Relaxed crystal structures

Lu3Mn3Ga2Si (P-62m), relaxed in r2SCAN:
{"group": "P-62m", "cell": {"a": 6.936, "c": 4.05}, "sites": [["Lu", "3f", 0.4168, 0, 0], ["Mn", "3g", 0.7682, 0, 0.5], ["Ga", "2d", "1/3", "2/3", 0.5], ["Si", "1a", 0, 0, 0]]}

Hf2Mn (Fd-3m), relaxed in r2SCAN:
{"group": "Fd-3m", "origin": 2, "cell": {"a": 12.25}, "sites": [["Hf", "16c", 0, 0, 0], ["Hf", "48f", 0.4363, 0.125, 0.125], ["Mn", "32e", 0.2113, 0.2113, 0.2113]]}

Lu6Mn23 (Fm-3m), relaxed in r2SCAN:
{"group": "Fm-3m", "cell": {"a": 12.538}, "sites": [["Lu", "24e", 0.2975, 0, 0], ["Mn", "4a", 0, 0, 0], ["Mn", "24d", 0, 0.25, 0.25], ["Mn", "32f", 0.1192, 0.1192, 0.1192], ["Mn", "32f", 0.3232, 0.3232, 0.3232]]}

Mn5Ga3 (P63/mcm), relaxed in r2SCAN:
{"group": "P6_3/mcm", "cell": {"a": 7.277, "c": 5.156}, "sites": [["Mn", "4d", "1/3", "2/3", 0], ["Mn", "6g", 0.2324, 0, 0.25], ["Ga", "6g", 0.601, 0, 0.25]]}
